Relaxed surfaces of HgSn2Li2F12 (P312)

Miller indices refer to the conventional cell with roughly a = 5.0 Å, c = 9.8 Å. A slab's termination, or an adsorbate's site, needn't be the most stable one. Unless it was free, the lattice is the bulk crystal's, which may come from another functional.

A (0001) slab (24 F, 2 Hg, 4 Li and 4 Sn atoms), relaxed in r2SCAN+rVV10 with the first 18 atoms held:
34
Lattice="4.9653 0 0 -2.4827 4.3001 0 0 0 33.8878" pbc="T T F"
Hg 2.483 1.433 12.042
F 0.742 1.391 13.525
F -1.65 2.962 13.525
F 0.907 4.248 13.525
Sn 0 0 14.71
F 1.626 0.007 15.841
F 4.147 1.405 15.841
F 1.676 2.889 15.841
Li 2.483 1.433 16.944
Li 0 2.867 16.944
F 3.34 0.007 18.047
F 0.819 1.405 18.047
F 3.29 2.889 18.047
Sn 0 0 19.178
F -0.742 1.391 20.363
F 1.65 2.962 20.363
F -0.907 4.248 20.363
Hg 2.483 1.433 21.846
Li 2.483 1.433 7.692
F 3.396 0.003 8.172
F 0.788 1.358 8.172
F 3.265 2.939 8.172
Sn 0 0 9.352
F -0.765 1.387 10.534
F 1.664 2.944 10.534
F -0.899 4.269 10.534
F 0.733 1.404 23.32
F -1.633 2.964 23.32
F 0.901 4.233 23.32
Sn 0 0 24.502
F 1.573 0.016 25.677
F 4.165 1.354 25.677
F 1.71 2.93 25.677
Li 0 2.867 26.111

A (0001) slab (48 F, 4 Hg, 8 Li and 8 Sn atoms), relaxed in r2SCAN+rVV10:
68
Lattice="4.9653 0 0 0 8.6002 0 0 0 33.8878" pbc="T T F"
Li 0.054 5.79 7.762
F 0.986 4.332 8.18
F 0.967 1.558 8.35
F 0.855 7.315 8.337
F 3.371 8.501 8.322
F 3.453 2.739 8.38
F 3.325 5.617 8.359
Sn 0.013 0.256 9.337
Sn 2.515 4.062 9.364
Li 2.521 7.139 9.353
F 1.772 5.646 10.426
F 4.15 7.361 10.494
F 1.594 8.487 10.549
F 1.597 2.967 10.718
F 4.031 4.244 10.65
F 4.282 1.423 10.768
Hg 0.034 5.773 11.981
Hg 2.446 1.389 12.11
F 3.316 2.949 13.548
F 0.917 4.293 13.507
F 3.255 5.69 13.502
F 0.832 7.274 13.492
F 0.709 1.393 13.561
F 3.375 8.498 13.551
Sn 2.49 4.317 14.695
Sn 4.956 8.575 14.725
F 4.139 1.384 15.849
F 1.674 2.906 15.83
F 4.11 4.307 15.84
F 1.671 5.716 15.837
F 1.624 8.593 15.841
F 4.16 7.163 15.851
Li 2.473 1.428 16.936
Li 4.964 2.861 16.916
Li 0.01 5.728 16.951
Li 2.484 7.161 16.972
F 3.338 0.007 18.048
F 3.288 2.863 18.036
F 0.859 4.293 18.047
F 3.309 5.684 18.039
F 0.812 1.416 18.051
F 0.809 7.206 18.058
Sn 4.958 0.017 19.193
Sn 2.491 4.275 19.163
F 4.073 4.198 20.337
F 1.774 5.694 20.327
F 4.132 7.249 20.339
F 4.193 1.389 20.386
F 1.651 2.974 20.396
F 1.566 8.593 20.381
Hg 0.036 5.69 21.778
Hg 2.449 1.473 21.907
F 3.166 5.723 23.12
F 0.886 7.267 23.17
F 3.417 8.544 23.237
F 0.889 4.187 23.339
F 3.298 3.061 23.394
F 0.711 1.346 23.462
Li 4.927 2.839 24.535
Sn 4.933 8.363 24.524
Sn 2.469 4.556 24.551
F 4.123 1.317 25.529
F 1.516 5.858 25.538
F 3.995 7.039 25.508
F 1.627 3.015 25.551
F 4.077 4.201 25.566
F 1.497 0.032 25.708
Li 2.428 1.49 26.125

A (0001) slab (24 F, 2 Hg, 4 Li and 4 Sn atoms), relaxed in r2SCAN+rVV10 with the first 17 atoms held:
34
Lattice="4.9653 0 0 -2.4827 4.3001 0 0 0 32.4051" pbc="T T F"
F 3.34 0.007 11.662
F 0.819 1.405 11.662
F 3.29 2.889 11.662
Sn 0 0 12.793
F -0.742 1.391 13.978
F 1.65 2.962 13.978
F -0.907 4.248 13.978
Hg 2.483 1.433 15.461
F 0.742 1.391 16.944
F -1.65 2.962 16.944
F 0.907 4.248 16.944
Sn 0 0 18.129
F 1.626 0.007 19.26
F 4.147 1.405 19.26
F 1.676 2.889 19.26
Li 2.483 1.433 20.363
Li 0 2.867 20.363
F 3.338 0 7.162
F 0.813 1.41 7.162
F -1.669 2.891 7.162
Sn 0 0 8.265
F -0.801 1.391 9.458
F 1.679 2.911 9.458
F -0.878 4.299 9.458
Li 2.483 1.433 10.49
Li 0 2.867 10.5
F 3.325 0.016 21.507
F 0.834 1.413 21.507
F 3.289 2.872 21.507
Sn 0 0 22.601
F -0.67 1.4 23.835
F 1.605 3.019 23.835
F -0.935 4.18 23.835
Hg 2.483 1.433 25.253

A (11-20) slab (60 F, 5 Hg, 10 Li and 10 Sn atoms), relaxed in r2SCAN+rVV10:
85
Lattice="8.6002 0 0 0 9.8039 0 0 0 27.4619" pbc="T T F"
F 8.556 6.004 7.169
F 8.026 1.299 7.561
F 6.956 8.167 7.859
F 1.424 3.722 7.953
F 1.263 8.461 8.027
F 7.062 3.763 8.112
Sn 8.576 7.193 8.656
Sn 8.576 2.724 8.794
Li 2.588 4.899 8.869
Li 5.934 4.973 8.932
Hg 6.354 0.12 8.953
F 1.413 1.542 9.493
F 4.299 5.966 9.52
F 4.577 1.498 9.587
F 1.379 6.096 9.607
F 7.213 6.084 9.637
F 7.341 1.728 10.03
F 8.31 8.486 10.18
F 2.933 8.233 10.326
F 2.957 3.744 10.371
F 0.088 3.894 10.409
F 5.605 8.321 10.405
F 5.714 3.866 10.476
Hg 1.418 9.75 11.067
Sn 4.362 2.63 11.22
Sn 4.289 7.101 11.188
Li 1.421 4.923 11.297
Li 7.236 4.931 11.289
F 3.035 1.384 11.945
F 2.915 5.943 12.015
F 5.699 6.009 12.044
F 5.737 1.491 12.054
F 0.022 6.013 12.112
F 0.055 1.364 12.257
F 1.402 8.296 12.833
F 4.233 8.298 12.756
F 1.432 3.756 12.933
F 4.309 3.759 12.854
F 7.231 3.773 12.932
F 7.244 8.325 12.876
Hg 5.679 0 13.731
Li 2.889 4.902 13.731
Li 5.746 4.902 13.731
Sn 0.023 7.184 13.706
Sn 0.023 2.62 13.756
F 1.432 6.047 14.529
F 7.231 6.031 14.53
F 1.402 1.508 14.629
F 7.244 1.479 14.586
F 4.309 6.045 14.608
F 4.233 1.506 14.706
F 0.055 8.44 15.205
F 0.022 3.791 15.35
F 5.699 3.795 15.418
F 2.915 3.86 15.447
F 5.737 8.313 15.408
F 3.035 8.42 15.517
Li 1.421 4.881 16.165
Li 7.236 4.873 16.173
Sn 4.362 7.174 16.242
Sn 4.289 2.703 16.274
Hg 1.418 0.054 16.395
F 5.714 5.938 16.986
F 5.605 1.483 17.057
F 2.933 1.571 17.136
F 0.088 5.91 17.053
F 2.957 6.06 17.091
F 8.31 1.318 17.282
F 7.341 8.076 17.432
F 7.213 3.72 17.825
F 1.379 3.708 17.855
F 4.299 3.838 17.942
F 4.577 8.306 17.875
F 1.413 8.262 17.969
Li 5.934 4.831 18.53
Hg 6.354 9.683 18.509
Li 2.588 4.905 18.593
Sn 8.576 7.08 18.668
Sn 8.576 2.611 18.806
F 7.062 6.041 19.35
F 1.263 1.343 19.435
F 1.424 6.082 19.509
F 6.956 1.637 19.602
F 8.026 8.505 19.901
F 8.556 3.8 20.293

A (10-11) slab (36 F, 3 Hg, 6 Li and 6 Sn atoms), relaxed in r2SCAN+rVV10 with the first 19 atoms held:
51
Lattice="4.9653 0 0 2.4827 10.7055 0 0 0 27.4018" pbc="T T F"
F 3.29 3.205 11.522
F 4.147 0.589 11.996
Li 2.483 1.61 12.412
F 1.65 5.356 12.386
F 5.872 8.588 12.399
Sn 2.483 9.694 12.827
F 0.819 2.609 12.882
F 1.626 0.027 13.276
F 3.316 8.071 13.577
F 4.223 4.725 13.825
F 3.34 2.047 14.162
Hg 2.483 6.1 14.381
Sn 4.965 3.081 14.622
F 6.641 10.163 14.574
Li 2.483 0.459 15.037
F 5.708 7.44 15.016
F 1.576 4.145 15.146
F 0.807 1.478 15.46
F 4.147 9.567 15.934
F 3.406 0.26 7.211
F 1.357 1.919 8.135
Li 4.909 3.092 8.563
F 3.887 9.547 8.68
Sn 2.493 0.488 8.865
F 3.43 4.41 8.979
F 3.941 1.773 9.425
F 1.57 6.363 9.789
F 6.124 9.846 9.841
F 0.902 3.724 10.21
Hg 4.986 7.97 10.177
F 1.652 0.998 10.642
Sn 2.5 4.811 10.645
Li 4.985 2.052 10.994
F 3.956 6.087 11.107
F 3.277 9.059 11.17
F 4.081 3.63 16.301
Li 2.497 10.643 16.255
F 3.525 6.654 16.453
Sn 4.959 7.982 16.75
F 3.396 0.943 16.849
F 6.617 8.954 17.216
F 1.922 3.121 17.798
F 5.843 6.387 17.752
F 1.04 0.403 18.094
Hg 5.073 4.455 18.113
F 4.109 8.414 18.461
Sn 2.655 1.459 18.616
Li 2.612 9.625 18.781
F 4.262 2.69 18.994
F 6.096 10.626 19.372
F 1.897 1.964 20.291

A (20-21) slab (60 F, 5 Hg, 10 Li and 10 Sn atoms), relaxed in r2SCAN+rVV10 with the first 36 atoms held:
85
Lattice="4.9653 0 0 2.4827 20.0738 0 0 0 26.811" pbc="T T F"
F 1.65 6.92 11.27
F 3.225 19.978 11.34
F 5.822 14.522 11.561
F 4.147 2.17 11.823
Sn 2.483 15.626 11.81
F 3.316 9.817 11.906
Li 2.483 3.253 12.031
F 4.058 16.772 12.114
F 0.819 4.324 12.295
F 1.676 12.064 12.473
Li 4.965 13.136 12.731
F 5.872 19.669 12.75
F 4.223 6.584 12.805
F 3.29 14.218 12.946
Sn 4.965 0.763 12.952
Hg 2.483 8.041 13.081
F 1.626 1.87 13.188
F 5.708 9.48 13.44
F 6.615 16.497 13.371
F 3.34 4.025 13.661
Sn 4.965 5.128 13.91
F 4.147 11.746 13.923
F 3.316 19.393 14.006
Li 2.483 12.829 14.131
F 1.576 6.275 14.215
F 5.784 13.9 14.395
F 4.158 1.566 14.573
Li 2.483 2.639 14.831
F 3.39 9.171 14.85
F 4.223 16.16 14.905
F 0.807 3.721 15.046
Sn 4.965 10.34 15.053
Hg 2.483 17.617 15.181
F 1.626 11.446 15.288
F 4.132 5.999 15.471
F 5.708 19.057 15.541
F 3.357 0.98 7.14
Li 4.922 1.896 7.404
F 1.5 2.89 7.64
F 3.199 5.606 8.02
F 0.847 0.465 8.365
F 1.606 7.668 8.681
Sn 2.408 1.557 8.768
F 4.052 2.629 9.014
Hg 4.841 8.822 9.132
F 3.328 10.391 9.218
F 0.733 4.99 9.506
Sn 2.383 5.968 9.698
F 1.597 12.556 9.697
F 3.196 0.02 9.779
Li 4.972 13.761 10.091
F 3.922 7.164 10.173
F 3.392 14.864 10.232
F 1.647 2.397 10.393
Li 4.937 3.523 10.519
F 6.656 17.009 10.62
F 5.92 10.068 10.667
F 3.239 4.582 10.809
Sn 2.489 11.271 10.874
F 4.129 12.35 11.034
Hg 4.938 18.506 11.1
F 3.416 13.532 15.681
F 1.708 1.279 15.988
Sn 4.993 14.727 16.072
Li 5.01 2.308 16.228
F 5.763 8.847 16.209
F 6.624 15.806 16.23
F 3.367 3.553 16.492
F 4.081 11.005 16.653
Li 2.534 12.391 16.823
F 3.333 18.849 16.86
F 1.951 5.827 16.953
F 5.89 13.267 17.066
Hg 5.079 7.088 17.23
Sn 4.961 19.922 17.191
F 4.069 1.073 17.354
F 4.113 15.369 17.626
F 0.936 3.257 17.812
Sn 2.579 4.315 18.139
F 5.793 18.622 18.299
F 4.178 5.622 18.398
F 1.581 0.778 18.681
Li 4.996 1.806 18.835
F 3.544 3.033 19.234
F 1.757 5.274 19.576
